Relaxed crystal structures

YRh2Zn (P4/mmm), relaxed in r2SCAN:
{"group": "P4/mmm", "cell": {"a": 4.273, "c": 3.564}, "sites": [["Y", "1a", 0, 0, 0], ["Rh", "2e", 0, 0.5, 0.5], ["Zn", "1c", 0.5, 0.5, 0]]}

YRh2Zn3 (P6/mmm), relaxed in r2SCAN:
{"group": "P6/mmm", "cell": {"a": 5.248, "c": 4.15}, "sites": [["Y", "1a", 0, 0, 0], ["Rh", "2c", "1/3", "2/3", 0], ["Zn", "3g", 0.5, 0, 0.5]]}

YRh3Zn2 (P6/mmm), relaxed in r2SCAN:
{"group": "P6/mmm", "cell": {"a": 5.387, "c": 3.95}, "sites": [["Y", "1a", 0, 0, 0], ["Zn", "2c", "1/3", "2/3", 0], ["Rh", "3g", 0.5, 0, 0.5]]}

YRh3Zn2 (Cmmm), relaxed in r2SCAN:
{"group": "Cmmm", "cell": {"a": 8.832, "b": 5.123, "c": 4.355}, "sites": [["Y", "2a", 0, 0, 0], ["Rh", "4g", 0.328, 0, 0], ["Rh", "2c", 0.5, 0, 0.5], ["Zn", "4f", 0.25, 0.25, 0.5]]}

Y2Rh3Zn14 (R-3m), relaxed in r2SCAN:
{"group": "R-3m", "cell": {"a": 8.855, "c": 13.063}, "sites": [["Y", "6c", 0, 0, 0.3301], ["Zn", "6c", 0, 0, 0.1021], ["Rh", "9d", 0.5, 0, 0.5], ["Zn", "18f", 0.2942, 0, 0], ["Zn", "18h", 0.4973, 0.5027, 0.1511]]}

Y2Rh9Zn8 (R-3m), relaxed in r2SCAN:
{"group": "R-3m", "cell": {"a": 9.195, "c": 12.259}, "sites": [["Y", "6c", 0, 0, 0.3615], ["Zn", "6c", 0, 0, 0.1189], ["Rh", "9d", 0.5, 0, 0.5], ["Zn", "18f", 0.3109, 0, 0], ["Rh", "18h", 0.5015, 0.4985, 0.1564]]}

Y2Rh5Zn2 (R-3m), relaxed in r2SCAN:
{"group": "R-3m", "cell": {"a": 5.362, "c": 36.581}, "sites": [["Y", "6c", 0, 0, 0.0492], ["Y", "6c", 0, 0, 0.1477], ["Rh", "3b", 0, 0, 0.5], ["Zn", "6c", 0, 0, 0.2788], ["Zn", "6c", 0, 0, 0.3888], ["Rh", "9e", 0.5, 0, 0], ["Rh", "18h", 0.5021, 0.4979, 0.1103]]}

YRh2Zn3 (Cmmm), relaxed in r2SCAN:
{"group": "Cmmm", "cell": {"a": 8.791, "b": 5.636, "c": 3.969}, "sites": [["Y", "2a", 0, 0, 0], ["Zn", "4g", 0.3304, 0, 0], ["Zn", "2c", 0.5, 0, 0.5], ["Rh", "4f", 0.25, 0.25, 0.5]]}

YRh2Zn3 (Imma), no spin, relaxed in r2SCAN:
{"group": "Imma", "cell": {"a": 8.742, "b": 7.903, "c": 5.674}, "sites": [["Y", "4e", 0, 0.25, 0.959], ["Zn", "8i", 0.3301, 0.25, 0.0462], ["Zn", "4b", 0, 0, 0.5], ["Rh", "8g", 0.25, 0.5227, 0.25]]}

YRh2Zn3 (Pmma), relaxed in PBEsol:
{"group": "Pmma", "cell": {"a": 9.4, "b": 3.982, "c": 5.167}, "sites": [["Y", "2e", 0.25, 0, 0.7365], ["Zn", "4i", 0.086, 0, 0.2495], ["Zn", "2b", 0, 0.5, 0], ["Rh", "2d", 0, 0.5, 0.5], ["Rh", "2f", 0.25, 0.5, 0.2133]]}

YRh2Zn3 (Pma2), relaxed in PBEsol:
{"group": "Pma2", "cell": {"a": 9.383, "b": 5.166, "c": 4.03}, "sites": [["Y", "2c", 0.25, 0.7326, 0.075], ["Zn", "4d", 0.087, 0.2509, -0.0512], ["Zn", "2a", 0, 0, 0.4589], ["Rh", "2b", 0, 0.5, 0.4478], ["Rh", "2c", 0.25, 0.213, 0.4517]]}

YRh2Zn3 (Cmm2), no spin, relaxed in r2SCAN:
{"group": "Cmm2", "cell": {"a": 8.789, "b": 5.637, "c": 3.984}, "sites": [["Y", "2a", 0, 0, 0.08], ["Zn", "4d", 0.3302, 0, 0.0009], ["Zn", "2b", 0, 0.5, 0.505], ["Rh", "4c", 0.25, 0.25, 0.5022]]}

YRh2Zn3 (Cmm2), relaxed in PBEsol:
{"group": "Cmm2", "cell": {"a": 8.731, "b": 5.582, "c": 3.973}, "sites": [["Y", "2a", 0, 0, 0.081], ["Zn", "4d", 0.3306, 0, 0.0162], ["Zn", "2b", 0, 0.5, 0.5191], ["Rh", "4c", 0.25, 0.25, 0.5171]]}

YRh2Zn3 (Pma2), relaxed in PBEsol:
{"group": "Pma2", "cell": {"a": 28.2, "b": 5.176, "c": 3.994}, "sites": [["Y", "4d", 0.0832, 0.7115, 0.08], ["Y", "2c", 0.25, 0.1549, 0.1097], ["Zn", "4d", 0.0283, 0.2413, -0.003], ["Zn", "4d", 0.1382, 0.1814, -0.0037], ["Zn", "4d", 0.1955, 0.6726, -0.0045], ["Zn", "2a", 0, 0, 0.5011], ["Zn", "4d", 0.1663, 0.4243, 0.5021], ["Rh", "2b", 0, 0.5, 0.4979], ["Rh", "4d", 0.0834, 0.2115, 0.4981], ["Rh", "4d", 0.1664, 0.9226, 0.4961], ["Rh", "2c", 0.25, 0.6353, 0.4973]]}

YRh2Zn3 (Pma2), relaxed in r2SCAN:
{"group": "Pma2", "cell": {"a": 28.457, "b": 5.215, "c": 4.004}, "sites": [["Y", "4d", 0.0832, 0.7101, 0.09], ["Y", "2c", 0.25, 0.1533, 0.1152], ["Zn", "4d", 0.0284, 0.2413, -0.0022], ["Zn", "4d", 0.1381, 0.1783, -0.003], ["Zn", "4d", 0.1956, 0.6714, -0.0037], ["Zn", "2a", 0, 0, 0.5027], ["Zn", "4d", 0.1662, 0.4218, 0.5038], ["Rh", "2b", 0, 0.5, 0.4992], ["Rh", "4d", 0.0834, 0.2104, 0.4994], ["Rh", "4d", 0.1665, 0.9201, 0.4968], ["Rh", "2c", 0.25, 0.6289, 0.4986]]}
